Relaxed point defects in Hf5ZrN5 (C2/m)

Each is one defect in a periodic cell, named by the atoms that it adds and removes. Nearby atoms may have rearranged, and its site needn't be the most stable one. Unless it was free, the lattice is the bulk crystal's, which may come from another functional.

Ba in place of one Zr atom (BaHf30N30Zr5), relaxed in r2SCAN:
66
Lattice="-3.0138 6.8659 -6.0435 -6.0276 0 -12.0871 -10.1001 0 -0.0016" pbc="T T T"
N -13.045 4.577 -16.104
N -10.056 4.366 -15.108
Zr -15.106 4.57 -15.108
Hf -12.104 4.573 -14.103
N -7.066 4.577 -14.112
Hf -14.064 2.289 -13.108
N -9.036 2.287 -13.084
N -14.093 4.576 -13.076
Hf -9.023 4.574 -13.099
Hf -11.071 2.309 -12.085
Hf -16.126 4.561 -12.089
N -8.196 0.002 -11.263
Hf -13.026 0.002 -11.111
N -13.104 2.294 -11.098
Hf -8.075 2.296 -11.073
Hf -13.134 4.581 -11.066
N -8.062 4.583 -11.088
N -14.879 0.002 -10.162
Hf -15.093 2.297 -10.071
N -10.032 2.293 -10.061
N -15.085 4.578 -10.058
Hf -10.055 4.576 -10.055
Hf -10.07 0.002 -10.043
N -12.092 0.002 -9.066
Ba -7.042 0.002 -9.065
Zr -12.092 2.3 -9.065
N -7.042 2.504 -9.064
N -12.092 4.583 -9.065
Zr -7.042 4.629 -9.064
Hf -14.113 0.002 -8.087
Hf -9.09 2.297 -8.059
N -4.053 2.293 -8.068
N -9.099 4.578 -8.072
Hf -4.029 4.576 -8.074
N -9.305 0.002 -7.968
Hf -6.01 2.296 -7.055
Hf -11.05 4.581 -7.065
Hf -11.157 0.002 -7.019
N -11.08 2.294 -7.033
N -6.022 4.583 -7.04
N -5.888 0.002 -6.866
Hf -8.083 0.002 -6.033
Hf -13.113 2.31 -6.045
Hf -8.057 4.561 -6.042
N -10.11 0.002 -5.05
N -10.09 4.576 -5.054
Hf -5.045 0.002 -4.981
Hf -10.121 2.289 -5.022
N -5.048 2.287 -5.045
Hf -5.061 4.574 -5.03
Hf -12.081 0.002 -4.024
N -7.011 0.002 -4.017
N -12.072 2.292 -4.015
Hf -7.041 2.294 -4.011
Hf -12.079 4.573 -4.027
Zr -9.078 0.002 -3.022
N -4.028 0.002 -3.021
Zr -4.028 2.241 -3.021
N -9.078 2.287 -3.022
Hf -6.075 0.002 -2.019
N -1.045 0.002 -2.025
N -6.085 2.292 -2.029
Hf -1.015 2.294 -2.03
Hf -3.012 0.002 -1.061
N -8.046 0.002 -0.993
Hf -10.073 0.002 -0.011
